Relaxed point defects in MgZn2S3 (Cmc21)

Each is one defect in a periodic cell, named by the atoms that it adds and removes. Nearby atoms may have rearranged, and its site needn't be the most stable one. Unless it was free, the lattice is the bulk crystal's, which may come from another functional.

One interstitial P atom (Mg12PS36Zn24, atomic moments summing to 0.5 μB), loosely relaxed in r2SCAN:
73
Lattice="-11.6438 0 0 -5.8219 10.0842 0 0 0 -12.6345" pbc="T T T"
Zn -15.453 7.843 -12.614
Zn -7.809 7.843 -12.61
S -9.536 2.354 -12.051
S -2.042 2.332 -11.956
S -5.811 8.925 -11.975
S -5.803 2.19 -11.926
S -11.642 5.549 -11.931
S -7.806 5.665 -11.821
S -3.826 5.656 -11.843
S -13.627 9.033 -11.822
S -9.642 9.034 -11.826
Zn -9.519 2.355 -9.728
Zn -2.125 2.341 -9.583
Mg -5.831 2.221 -9.48
Mg -11.645 5.583 -9.483
Zn -7.79 5.627 -9.475
Zn -3.873 5.595 -9.508
Mg -5.809 8.809 -9.516
Zn -13.618 8.982 -9.477
Zn -9.677 8.98 -9.486
P -11.638 1.56 -9.302
S -5.835 4.557 -8.78
S -11.642 7.927 -8.786
S -7.845 1.103 -8.714
S -3.835 1.086 -8.683
S -13.675 4.475 -8.688
S -9.626 4.457 -8.696
S -15.429 7.736 -8.686
S -7.845 7.792 -8.655
S -11.384 0.356 -7.715
Zn -7.854 1.11 -6.368
Zn -9.705 4.444 -6.353
Zn -13.609 4.472 -6.351
Mg -11.654 7.879 -6.35
Zn -3.872 1.111 -6.344
Mg -5.834 4.502 -6.335
Zn -15.542 7.829 -6.334
Zn -7.761 7.834 -6.302
S -5.857 2.154 -5.655
S -11.652 5.537 -5.651
S -13.676 9.002 -5.552
S -2.081 2.315 -5.47
S -7.859 5.617 -5.545
S -3.815 5.622 -5.533
S -9.638 9.006 -5.535
Mg -11.696 1.004 -5.403
S -9.62 2.309 -5.438
S -5.828 8.623 -5.27
Mg -5.83 2.24 -3.224
Mg -11.655 5.612 -3.216
Zn -7.791 5.627 -3.219
Zn -3.876 5.624 -3.205
Zn -13.607 8.975 -3.218
Zn -9.701 8.976 -3.203
Zn -9.614 2.311 -3.119
Zn -2.062 2.314 -3.137
Mg -5.827 8.827 -2.879
S -11.662 1.198 -2.551
S -5.834 4.57 -2.475
S -11.653 7.931 -2.464
S -7.798 1.069 -2.395
S -3.858 1.074 -2.378
S -13.651 4.49 -2.377
S -9.654 4.503 -2.387
S -15.386 7.775 -2.303
S -7.913 7.775 -2.3
Zn -7.702 1.106 -0.074
Zn -13.61 4.531 -0.051
Zn -9.662 4.573 -0.066
Zn -3.877 1.122 -0.05
Mg -11.621 1.21 -0.015
Mg -5.822 4.517 -0.031
Mg -11.638 7.883 -0.014

One interstitial P atom (Mg12PS36Zn24, charge +2, atomic moments summing to 0.6 μB), loosely relaxed in r2SCAN:
73
Lattice="-11.6438 0 0 -5.8219 10.0842 0 0 0 -12.6345" pbc="T T T"
Mg -11.699 7.98 -12.617
S -11.824 5.468 -12.1
S -3.89 5.636 -11.951
S -5.869 2.161 -11.931
S -2.108 2.222 -11.925
S -5.852 8.874 -11.915
S -9.675 2.275 -11.835
S -7.908 5.643 -11.828
S -13.719 9.005 -11.826
S -9.662 8.982 -11.815
P -11.906 4.207 -10.423
Zn -3.921 5.702 -9.654
Zn -2.02 2.071 -9.58
Zn -9.663 2.22 -9.488
Mg -5.855 2.215 -9.501
Zn -7.708 5.637 -9.502
Mg -5.815 8.932 -9.481
Zn -13.627 8.97 -9.499
Zn -9.668 8.975 -9.485
S -13.534 4.515 -9.024
S -11.658 1.2 -8.787
S -5.741 4.559 -8.809
S -7.835 1.053 -8.667
S -3.852 1.083 -8.672
S -15.449 7.791 -8.69
S -7.827 7.805 -8.677
S -11.637 7.993 -8.705
S -9.392 4.36 -8.518
Mg -11.401 5.672 -8.273
Mg -5.814 4.492 -6.365
Zn -15.501 7.853 -6.357
Mg -11.628 1.112 -6.346
Zn -7.792 1.104 -6.332
Zn -3.894 1.115 -6.335
Zn -7.77 7.847 -6.35
Mg -11.643 8.082 -6.252
Zn -9.453 4.369 -6.193
Zn -13.585 4.468 -5.894
S -11.57 5.585 -5.738
S -5.839 2.171 -5.627
S -1.998 2.244 -5.556
S -3.822 5.656 -5.557
S -5.814 8.879 -5.628
S -9.649 2.227 -5.469
S -7.748 5.686 -5.469
S -13.696 9.023 -5.478
S -9.583 9.037 -5.479
Mg -5.868 2.208 -3.185
Zn -1.994 2.175 -3.194
Mg -11.63 5.597 -3.184
Zn -3.937 5.631 -3.198
Mg -5.847 8.933 -3.184
Zn -9.708 2.206 -3.138
Zn -7.774 5.632 -3.138
Zn -13.642 8.972 -3.141
Zn -9.697 8.96 -3.14
S -11.677 1.178 -2.454
S -13.679 4.425 -2.529
S -5.843 4.536 -2.461
S -3.865 1.071 -2.384
S -9.652 4.435 -2.403
S -15.49 7.797 -2.381
S -11.67 7.896 -2.428
S -7.853 1.067 -2.338
S -7.846 7.807 -2.341
Zn -13.853 4.362 -0.241
Zn -3.972 1.052 -0.061
Zn -9.643 4.414 -0.096
Zn -15.553 7.849 -0.061
Mg -11.683 1.108 -0.023
Zn -7.809 1.104 -0.011
Mg -5.922 4.486 -0.03
Zn -7.802 7.832 -0.017

One interstitial O atom (Mg12OS36Zn24, charge -2), relaxed in r2SCAN:
73
Lattice="-11.6438 0 0 -5.8219 10.0842 0 0 0 -12.6345" pbc="T T T"
Mg -11.621 1.141 -12.602
Zn -9.513 4.445 -12.602
Zn -7.692 7.715 -12.592
Mg -11.623 7.865 -12.613
S -5.912 1.877 -12.099
Mg -5.351 4.246 -12.126
S -2.002 2.281 -11.975
S -11.514 5.508 -11.958
S -3.568 5.875 -11.933
S -5.789 8.891 -11.932
S -9.613 2.257 -11.828
S -7.616 5.525 -11.769
S -9.56 8.926 -11.839
S -13.63 9 -11.833
O -4.399 3.606 -10.478
Zn -2.758 2.667 -9.824
Mg -5.718 2.463 -9.6
Zn -4.013 5.378 -9.554
Mg -11.68 5.554 -9.517
Zn -13.657 9.011 -9.472
Zn -9.712 8.998 -9.495
Mg -5.794 8.968 -9.461
Zn -9.69 2.184 -9.445
Zn -7.849 5.643 -9.432
S -11.665 1.2 -8.843
S -11.669 7.9 -8.812
S -7.731 1.149 -8.708
S -9.692 4.433 -8.674
S -15.473 7.743 -8.717
S -7.859 7.851 -8.671
S -3.907 1.039 -8.613
S -13.641 4.501 -8.604
S -6.036 4.698 -8.427
Mg -11.642 1.138 -6.459
Zn -7.735 1.148 -6.376
Zn -15.51 7.8 -6.403
Mg -11.639 7.848 -6.376
Zn -3.873 1.118 -6.3
Zn -13.606 4.461 -6.3
Zn -9.672 4.474 -6.343
Zn -7.778 7.813 -6.342
Mg -5.864 4.515 -6.089
S -9.642 2.27 -5.556
S -11.631 5.533 -5.583
S -5.818 8.892 -5.639
S -13.643 9.002 -5.595
S -5.816 2.154 -5.471
S -1.983 2.258 -5.522
S -3.799 5.649 -5.452
S -9.644 8.98 -5.52
S -7.885 5.667 -5.387
Zn -13.59 8.961 -3.271
Zn -9.701 2.249 -3.222
Zn -1.933 2.239 -3.189
Zn -9.663 8.926 -3.186
Mg -5.839 8.952 -3.2
Mg -11.583 5.58 -3.146
Zn -3.873 5.601 -3.111
Mg -5.811 2.229 -3.004
Zn -7.697 5.568 -3.049
S -7.877 1.045 -2.445
S -3.769 1.033 -2.403
S -11.629 1.186 -2.438
S -13.602 4.441 -2.406
S -15.456 7.848 -2.444
S -11.642 7.919 -2.443
S -9.595 4.413 -2.326
S -5.751 4.543 -2.253
S -7.805 7.786 -2.316
Zn -7.88 1.022 -0.121
Zn -3.853 1.031 -0.057
Zn -13.526 4.512 -0.065
Zn -15.468 7.944 -0.12

One interstitial O atom (Mg12OS36Zn24, charge +2), loosely relaxed in r2SCAN:
73
Lattice="-11.6438 0 0 -5.8219 10.0842 0 0 0 -12.6345" pbc="T T T"
Mg -5.794 4.514 -12.629
Mg -11.576 7.841 -12.607
S -9.413 2.306 -11.951
S -5.716 8.773 -12.031
S -5.707 2.18 -11.871
S -11.567 5.492 -11.891
S -7.779 5.649 -11.797
S -3.768 5.602 -11.784
S -13.58 8.983 -11.822
S -9.554 8.969 -11.792
S -2.243 2.435 -11.61
O -12.374 1.638 -11.361
S -11.919 1.38 -9.689
Zn -9.622 2.369 -9.655
Mg -5.88 8.869 -9.618
Mg -11.641 5.613 -9.455
Zn -7.792 5.634 -9.456
Zn -13.623 8.98 -9.489
Zn -9.703 8.952 -9.46
Mg -5.948 2.224 -9.424
Zn -3.933 5.705 -9.439
Zn -2.416 2.502 -9.17
S -7.973 1.082 -8.669
S -9.657 4.452 -8.672
S -5.841 4.565 -8.744
S -7.841 7.831 -8.652
S -15.52 7.894 -8.665
S -11.67 7.937 -8.746
S -3.982 1.04 -8.565
S -13.694 4.614 -8.563
Zn -7.788 1.098 -6.327
Zn -9.679 4.509 -6.326
Mg -5.82 4.52 -6.3
Zn -15.488 7.849 -6.319
Zn -7.791 7.842 -6.308
Mg -11.64 7.879 -6.304
Zn -3.92 1.087 -6.222
Zn -13.604 4.554 -6.223
S -5.857 2.184 -5.585
S -11.624 5.55 -5.577
S -5.821 8.875 -5.598
S -9.586 2.33 -5.513
S -2.073 2.331 -5.493
S -7.826 5.657 -5.523
S -3.834 5.677 -5.475
S -13.646 9.01 -5.518
S -9.633 8.994 -5.476
Mg -11.644 1.156 -5.281
Mg -5.797 2.232 -3.152
Zn -9.527 2.316 -3.174
Zn -7.757 5.601 -3.197
Zn -9.676 8.948 -3.154
Zn -13.552 8.962 -3.194
Zn -2.044 2.302 -3.133
Mg -11.61 5.604 -3.148
Zn -3.854 5.612 -3.148
Mg -5.793 8.788 -3.144
S -11.609 1.171 -2.609
S -7.773 1.056 -2.352
S -9.609 4.462 -2.357
S -5.805 4.559 -2.425
S -15.381 7.791 -2.351
S -7.834 7.774 -2.359
S -11.621 7.919 -2.406
S -3.802 1.059 -2.323
S -13.619 4.455 -2.325
Mg -11.175 0.926 -0.215
Zn -3.885 0.993 -0.02
Zn -7.586 1.061 -0.037
Zn -9.59 4.514 -0.046
Zn -13.528 4.592 -0.023
Zn -15.365 7.749 -0.034
Zn -7.741 7.786 -0.049

One interstitial O atom (Mg12OS36Zn24, charge +1, atomic moments summing to 0.7 μB), loosely relaxed in r2SCAN:
73
Lattice="-11.6438 0 0 -5.8219 10.0842 0 0 0 -12.6345" pbc="T T T"
Mg -11.608 7.866 -12.615
S -5.891 2.22 -11.898
S -11.614 5.521 -11.905
S -5.755 8.807 -11.905
S -9.55 2.309 -11.799
S -2.449 2.542 -11.798
S -7.85 5.682 -11.813
S -3.851 5.655 -11.81
S -13.62 8.995 -11.827
S -9.598 9.022 -11.808
O -1.177 1.66 -11.716
Zn -9.65 2.273 -9.463
Mg -11.601 5.593 -9.458
Zn -7.78 5.63 -9.474
Zn -3.886 5.639 -9.465
Mg -5.806 8.939 -9.467
Zn -13.597 8.979 -9.486
Zn -9.664 8.964 -9.463
Mg -5.849 2.238 -9.449
Zn -1.936 2.245 -9.014
S -11.63 7.928 -8.757
S -11.597 1.189 -8.705
S -13.638 4.485 -8.657
S -9.616 4.451 -8.651
S -5.82 4.567 -8.748
S -15.438 7.814 -8.657
S -7.815 7.818 -8.655
S -7.826 1.072 -8.647
S -3.839 1.076 -8.641
Zn -7.75 1.103 -6.309
Zn -3.855 1.105 -6.266
Zn -13.577 4.494 -6.28
Zn -9.648 4.481 -6.311
Mg -5.808 4.518 -6.303
Zn -15.47 7.838 -6.318
Zn -7.758 7.837 -6.311
Mg -11.62 7.876 -6.31
Mg -11.586 1.132 -6.244
S -5.802 2.181 -5.59
S -11.614 5.537 -5.6
S -5.793 8.875 -5.594
S -9.587 2.296 -5.504
S -1.98 2.283 -5.506
S -3.793 5.647 -5.506
S -7.808 5.654 -5.499
S -13.623 9.002 -5.502
S -9.61 9.005 -5.489
Mg -5.818 2.234 -3.153
Zn -9.642 2.264 -3.179
Zn -1.928 2.253 -3.153
Mg -11.603 5.6 -3.16
Zn -7.771 5.623 -3.165
Zn -3.849 5.62 -3.173
Mg -5.79 8.922 -3.164
Zn -13.573 8.974 -3.168
Zn -9.663 8.975 -3.153
S -11.607 1.19 -2.463
S -9.616 4.443 -2.353
S -13.622 4.451 -2.357
S -5.805 4.568 -2.446
S -15.42 7.801 -2.357
S -7.808 7.816 -2.356
S -11.615 7.926 -2.421
S -7.811 1.077 -2.346
S -3.794 1.099 -2.336
Mg -11.326 0.979 -0.075
Zn -13.601 4.69 -0.059
Zn -4.102 1.028 -0.046
Zn -7.773 1.094 -0.014
Zn -9.649 4.471 -0.028
Mg -5.869 4.553 -0.014
Zn -15.454 7.812 -0.024
Zn -7.745 7.852 -0.029

One interstitial O atom (Mg24OS72Zn48), relaxed in r2SCAN:
145
Lattice="11.6438 6.7228 -6.3172 11.6438 -6.7228 6.3172 0 -13.4456 -6.3172" pbc="T T T"
Zn 7.814 -7.85 -9.462
Mg 11.66 -7.854 -9.462
Zn 9.668 -4.458 -9.492
Zn 13.605 -4.477 -9.468
Mg 11.65 -1.148 -9.467
Zn 15.588 -7.872 -9.39
S 5.82 -8.879 -8.755
S 11.629 -5.515 -8.751
S 11.661 1.195 -8.76
S 13.658 -8.996 -8.656
S 7.844 -5.655 -8.659
S 15.459 -5.64 -8.656
S 9.623 -2.262 -8.656
S 13.653 -2.28 -8.661
S 9.654 -9.004 -8.649
S 17.474 -8.896 -8.499
Zn 15.409 -12.428 -6.407
Zn 19.518 -12.439 -6.391
Zn 3.866 -12.357 -6.295
Zn 7.782 -12.358 -6.295
Mg 11.636 -12.296 -6.297
Zn 9.682 -8.978 -6.308
Zn 13.606 -8.974 -6.32
Mg 5.822 -8.944 -6.309
Zn 7.787 -5.624 -6.318
Mg 11.639 -5.575 -6.307
Zn 15.512 -5.608 -6.322
Zn 13.602 -2.253 -6.319
Zn 9.679 -2.243 -6.314
Mg 11.655 1.14 -6.317
S 17.464 -11.567 -5.816
Mg 17.472 -9.125 -5.736
S 5.825 -11.278 -5.59
S 11.642 -7.914 -5.592
S 5.825 -4.554 -5.624
S 17.467 -4.548 -5.581
S 11.64 -1.191 -5.596
S 11.671 5.536 -5.588
S 2.019 -11.168 -5.492
S 9.628 -11.167 -5.493
S 13.656 -11.17 -5.51
S 21.273 -11.17 -5.509
S 3.82 -7.805 -5.497
S 7.826 -7.807 -5.497
S 15.422 -7.774 -5.47
S 19.516 -7.769 -5.47
S 9.627 -4.435 -5.506
S 13.646 -4.438 -5.503
S 7.811 -1.074 -5.515
S 15.459 -1.084 -5.522
S 9.664 2.272 -5.481
S 13.654 2.28 -5.516
O 17.488 -9.643 -3.673
Mg 17.47 -11.544 -3.401
Zn 15.478 -14.565 -3.158
Zn 9.685 -11.198 -3.152
Zn 13.618 -11.183 -3.175
Mg 11.638 -7.869 -3.15
Zn 3.863 -7.827 -3.152
Zn 7.783 -7.829 -3.152
Zn 15.341 -7.613 -3.167
Zn 19.589 -7.601 -3.165
Zn 1.976 -4.466 -3.161
Mg 5.826 -4.498 -3.164
Zn 9.671 -4.466 -3.16
Zn 13.548 -4.407 -3.164
Zn 21.384 -4.406 -3.163
Zn 3.874 -1.105 -3.155
Zn 7.776 -1.107 -3.157
Mg 11.615 -1.127 -3.15
Zn 15.488 -1.107 -3.184
Zn 19.448 -1.111 -3.184
Zn 13.572 2.268 -3.177
Zn 7.719 -14.588 -3.072
Mg 11.635 -14.579 -3.146
Mg 5.824 -11.237 -3.147
Mg 17.466 -4.446 -3.146
Mg 5.823 2.225 -3.118
Zn 9.683 2.252 -3.142
Mg 17.469 2.268 -3.042
S 17.466 -8.469 -2.521
S 11.658 -12.24 -2.433
S 5.823 -8.894 -2.445
S 11.629 -5.527 -2.44
S 5.824 -2.17 -2.432
S 17.467 -2.118 -2.432
S 15.416 1.079 -2.407
S 19.514 1.072 -2.396
S 11.634 1.197 -2.423
S 9.639 -15.72 -2.337
S 13.643 -15.724 -2.334
S 7.834 -12.358 -2.336
S 15.449 -12.372 -2.345
S 9.638 -9.002 -2.343
S 13.661 -8.988 -2.338
S 3.83 -5.633 -2.342
S 7.82 -5.635 -2.34
S 15.423 -5.489 -2.297
S 19.509 -5.482 -2.293
S 2.028 -2.278 -2.335
S 9.622 -2.277 -2.333
S 13.62 -2.239 -2.34
S 21.318 -2.238 -2.337
S 3.815 1.079 -2.329
S 7.83 1.077 -2.33
Mg 11.652 -19.017 0.023
Zn 9.686 -15.696 -0.002
Zn 13.61 -15.702 0.008
Zn 7.779 -12.327 -0.003
Mg 11.653 -12.3 0.011
Zn 15.506 -12.345 -0.004
Zn 9.693 -8.975 -0.002
Zn 13.614 -8.967 0.006
Mg 17.47 -8.964 -0.006
Mg 5.824 -8.943 -0.001
Zn 3.884 -5.602 0.009
Zn 7.771 -5.604 0.012
Mg 11.634 -5.581 0.003
Zn 15.498 -5.581 0.045
Zn 19.434 -5.579 0.047
Zn 13.569 -2.27 0
Zn 21.368 -2.269 0.004
Zn 1.996 -2.245 0.02
Mg 5.825 -2.231 0.022
Zn 9.655 -2.245 0.021
Mg 17.466 -2.204 0.01
S 11.652 -14.64 0.726
S 11.655 -7.912 0.724
S 11.624 -1.189 0.729
S 9.648 -11.159 0.814
S 13.665 -11.16 0.81
S 7.834 -7.809 0.796
S 15.482 -7.797 0.802
S 5.827 -4.548 0.79
S 13.627 -4.451 0.836
S 17.466 -4.536 0.754
S 9.636 -4.441 0.809
S 15.421 -1.135 0.816
S 19.513 -1.143 0.826
S 3.842 -1.091 0.871
S 7.808 -1.091 0.872
Mg 11.679 -7.846 3.17
Zn 9.708 -4.459 3.152
Zn 13.604 -4.468 3.175
S 11.655 -5.523 3.897

One interstitial O atom (Mg24OS72Zn48, charge -1, atomic moments summing to 0.7 μB), relaxed in r2SCAN:
145
Lattice="11.6438 6.7228 -6.3172 11.6438 -6.7228 6.3172 0 -13.4456 -6.3172" pbc="T T T"
O 12.472 -5.931 -10.186
Zn 13.722 -4.553 -9.688
Mg 11.742 -7.648 -9.577
Zn 15.483 -7.823 -9.484
Mg 11.637 -1.186 -9.473
Zn 7.813 -7.845 -9.449
Zn 9.49 -4.425 -9.43
S 5.822 -8.893 -8.751
S 17.462 -8.89 -8.764
S 11.639 1.164 -8.75
S 9.708 -8.969 -8.703
S 13.635 -8.98 -8.655
S 13.618 -2.393 -8.696
S 7.652 -5.646 -8.647
S 15.508 -5.645 -8.648
S 9.581 -2.225 -8.644
S 11.113 -5.58 -8.345
Zn 3.968 -12.333 -6.401
Zn 9.713 -8.931 -6.373
Zn 13.594 -2.283 -6.35
Zn 7.843 -12.329 -6.322
Mg 11.657 -12.285 -6.32
Zn 15.51 -12.316 -6.331
Zn 19.475 -12.338 -6.295
Zn 13.605 -8.956 -6.322
Mg 5.835 -8.931 -6.307
Mg 17.47 -8.926 -6.322
Zn 7.762 -5.602 -6.318
Zn 15.513 -5.611 -6.319
Zn 9.668 -2.249 -6.307
Mg 11.645 1.142 -6.302
Mg 11.617 -5.576 -6.035
Mg 0.209 -12.346 -5.767
S 2.264 -10.977 -5.703
S 11.594 5.359 -5.705
S 5.9 -11.272 -5.604
S 17.478 -11.265 -5.622
S 5.814 -4.522 -5.563
S 17.472 -4.549 -5.583
S 11.646 -1.208 -5.6
S 13.662 -11.154 -5.501
S 9.666 -11.131 -5.508
S 11.659 -7.955 -5.504
S 7.85 -7.792 -5.5
S 15.464 -7.798 -5.493
S 19.481 -7.802 -5.509
S 3.853 -7.739 -5.507
S 13.683 -4.439 -5.46
S 7.813 -1.078 -5.487
S 15.448 -1.1 -5.518
S 9.612 2.237 -5.508
S 13.667 2.259 -5.501
S 21.304 -11.17 -5.435
S 9.563 -4.405 -5.416
Zn 7.787 -14.565 -3.151
Mg 11.619 -14.568 -3.164
Zn 15.53 -14.529 -3.191
Mg 5.844 -11.232 -3.162
Zn 9.677 -11.175 -3.168
Zn 13.576 -11.181 -3.157
Mg 17.374 -11.195 -3.186
Zn 3.801 -7.87 -3.163
Zn 7.775 -7.832 -3.155
Zn 15.483 -7.817 -3.156
Zn 19.391 -7.807 -3.168
Zn 1.953 -4.488 -3.151
Zn 21.325 -4.487 -3.157
Zn 3.875 -1.132 -3.163
Mg 11.643 -1.14 -3.15
Zn 15.493 -1.102 -3.172
Zn 19.415 -1.1 -3.153
Mg 5.847 2.227 -3.166
Zn 9.688 2.288 -3.161
Zn 13.604 2.283 -3.155
Mg 11.632 -7.874 -3.076
Mg 5.805 -4.515 -3.123
Zn 9.644 -4.451 -3.092
Mg 17.446 -4.489 -3.14
Zn 13.606 -4.45 -3.119
Zn 7.777 -1.107 -3.146
Mg 17.486 2.215 -3.132
S 13.653 -15.67 -2.433
S 11.625 -12.238 -2.43
S 5.802 -8.892 -2.447
S 17.439 -8.873 -2.435
S 11.633 -5.517 -2.408
S 2.023 -2.297 -2.365
S 21.255 -2.294 -2.379
S 5.828 -2.177 -2.408
S 17.449 -2.154 -2.434
S 3.852 1.068 -2.409
S 15.458 1.09 -2.355
S 11.649 1.198 -2.445
S 9.642 -15.722 -2.316
S 7.844 -12.369 -2.344
S 15.417 -12.351 -2.339
S 9.615 -8.999 -2.303
S 13.647 -8.998 -2.309
S 3.799 -5.675 -2.338
S 7.811 -5.65 -2.305
S 15.444 -5.632 -2.319
S 19.449 -5.626 -2.345
S 9.636 -2.259 -2.308
S 13.647 -2.262 -2.318
S 7.847 1.087 -2.347
S 19.496 1.083 -2.324
Zn 13.665 -15.563 -0.114
Zn 9.708 -15.721 0.029
Zn 7.784 -12.334 -0.001
Mg 11.633 -12.293 0.013
Zn 15.516 -12.291 0.005
Zn 9.68 -8.957 0.046
Zn 13.595 -8.969 0.039
Mg 5.818 -8.943 -0.004
Mg 17.462 -8.929 0.007
Zn 3.867 -5.624 0.004
Zn 7.799 -5.597 0.039
Mg 11.644 -5.582 0.044
Zn 15.483 -5.603 0.029
Zn 19.406 -5.623 -0.002
Zn 1.96 -2.279 -0.024
Zn 9.68 -2.269 0.034
Zn 13.606 -2.26 0.031
Zn 21.264 -2.308 -0.041
Mg 5.81 -2.205 0.039
Mg 17.468 -2.202 0.008
S 11.671 -14.628 0.711
S 5.821 -4.551 0.738
S 17.457 -4.541 0.711
S 11.64 -1.177 0.713
S 9.631 -11.163 0.819
S 13.639 -11.163 0.823
S 11.64 -7.903 0.791
S 7.812 -7.794 0.823
S 15.459 -7.801 0.813
S 3.795 -1.056 0.803
S 7.837 -1.077 0.823
S 15.463 -1.063 0.793
S 19.468 -1.086 0.827
S 9.655 -4.451 0.885
S 13.636 -4.444 0.864
Zn 13.565 -4.487 3.246
Mg 11.645 -7.808 3.279
Zn 9.774 -4.5 3.263
S 11.677 -5.516 4.114

One interstitial B atom (BMg12S36Zn24, charge +3), loosely relaxed in r2SCAN:
73
Lattice="-11.6438 0 0 -5.8219 10.0842 0 0 0 -12.6345" pbc="T T T"
Mg -5.794 4.439 -12.579
S -5.783 2.135 -11.905
S -2.008 2.108 -11.925
S -5.799 8.807 -11.894
S -9.655 2.253 -11.815
S -7.773 5.644 -11.802
S -9.653 8.917 -11.82
S -13.647 9.058 -11.795
S -12.044 5.575 -11.689
S -3.606 5.689 -11.746
B -13.653 5.3 -10.882
Zn -1.979 2.125 -9.604
Zn -9.675 2.247 -9.475
Mg -5.839 2.159 -9.472
Zn -7.815 5.653 -9.453
Zn -13.608 9.027 -9.463
Zn -9.668 8.993 -9.482
Mg -5.863 9 -9.453
S -13.73 4.585 -9.194
Zn -4.173 5.785 -9.196
Mg -11.497 5.677 -9.121
S -11.668 1.265 -8.78
S -3.804 1.107 -8.684
S -5.914 4.497 -8.733
S -7.837 7.817 -8.661
S -11.649 8.014 -8.727
S -7.851 1.096 -8.635
S -9.578 4.408 -8.634
S -15.48 7.916 -8.625
Mg -11.622 1.147 -6.332
Zn -7.78 1.118 -6.297
Zn -3.895 1.105 -6.338
Zn -9.607 4.436 -6.293
Mg -5.869 4.476 -6.278
Zn -7.786 7.831 -6.321
Zn -15.505 7.905 -6.274
Mg -11.647 7.969 -6.286
Zn -13.599 4.494 -5.752
S -11.614 5.57 -5.695
S -5.822 2.162 -5.592
S -2.013 2.256 -5.565
S -5.838 8.905 -5.618
S -9.636 2.279 -5.503
S -7.826 5.657 -5.47
S -3.862 5.676 -5.529
S -13.66 9.027 -5.476
S -9.613 9.023 -5.513
Zn -1.964 2.14 -3.226
Zn -9.679 2.231 -3.186
Mg -5.827 2.224 -3.157
Mg -11.57 5.636 -3.216
Zn -3.93 5.659 -3.172
Mg -5.826 8.941 -3.188
Zn -13.597 9.006 -3.155
Zn -9.671 8.971 -3.189
Zn -7.744 5.635 -3.142
S -11.635 1.188 -2.467
S -13.628 4.435 -2.548
S -11.639 7.921 -2.45
S -3.829 1.068 -2.38
S -9.624 4.444 -2.358
S -5.797 4.56 -2.368
S -15.449 7.819 -2.359
S -7.824 7.814 -2.354
S -7.831 1.101 -2.332
Zn -13.584 4.079 -0.363
Mg -11.589 1.027 -0.057
Zn -3.913 0.979 -0.072
Zn -9.253 4.241 -0.143
Zn -7.776 7.833 -0.05
Zn -15.449 7.986 -0.074
Zn -7.762 1.135 -0.015
Mg -11.702 7.944 -0.04

One interstitial B atom (BMg12S36Zn24, charge +1), relaxed in r2SCAN:
73
Lattice="-11.6438 0 0 -5.8219 10.0842 0 0 0 -12.6345" pbc="T T T"
Mg -11.629 1.13 -12.578
S -5.852 2.111 -11.942
S -2.036 2.194 -11.881
S -11.716 5.463 -11.935
S -7.903 5.64 -11.895
S -5.869 8.854 -11.901
S -9.615 2.256 -11.824
S -13.654 8.956 -11.806
S -9.67 8.968 -11.842
S -3.959 5.353 -11.589
B -4.42 4.081 -10.284
Zn -2.893 2.693 -9.791
Zn -7.827 5.698 -9.592
Mg -5.715 2.068 -9.483
Zn -9.701 2.202 -9.461
Mg -11.54 5.518 -9.497
Zn -9.668 8.903 -9.507
Zn -13.528 9.035 -9.456
Mg -5.876 9.098 -9.452
Zn -3.51 5.932 -9.082
S -5.714 4.631 -8.983
S -11.675 1.299 -8.81
S -11.636 7.858 -8.785
S -7.775 1.12 -8.667
S -9.524 4.429 -8.68
S -7.793 7.795 -8.676
S -3.785 0.937 -8.594
S -13.534 4.476 -8.558
S -15.463 8.042 -8.592
Mg -11.627 1.168 -6.424
Zn -7.765 1.101 -6.329
Zn -3.806 1.063 -6.275
Zn -9.638 4.442 -6.341
Mg -5.755 4.465 -6.297
Mg -11.618 7.839 -6.333
Zn -7.753 7.823 -6.332
Zn -13.533 4.439 -6.212
Zn -15.493 7.911 -6.23
S -5.784 2.152 -5.637
S -11.579 5.517 -5.581
S -7.765 5.613 -5.57
S -5.827 8.925 -5.598
S -9.616 2.258 -5.525
S -1.979 2.253 -5.467
S -3.784 5.665 -5.543
S -13.597 9.005 -5.488
S -9.617 8.953 -5.505
Zn -9.704 2.229 -3.194
Mg -5.827 2.176 -3.196
Zn -7.799 5.605 -3.22
Zn -3.877 5.585 -3.194
Zn -9.698 8.928 -3.179
Zn -13.584 8.957 -3.157
Mg -5.841 8.964 -3.167
Zn -1.953 2.222 -3.137
Mg -11.642 5.551 -3.144
S -5.833 4.529 -2.501
S -3.829 1.041 -2.395
S -7.841 1.062 -2.369
S -11.636 1.187 -2.394
S -13.685 4.438 -2.355
S -9.627 4.42 -2.377
S -15.471 7.78 -2.359
S -7.827 7.782 -2.383
S -11.65 7.881 -2.433
Zn -3.878 1.057 -0.076
Mg -6.012 4.407 -0.111
Zn -7.83 7.83 -0.064
Zn -15.553 8.121 -0.105
Zn -7.815 1.072 -0.042
Zn -13.643 4.348 -0.036
Zn -9.747 4.418 -0.047
Mg -11.655 7.802 -0.006
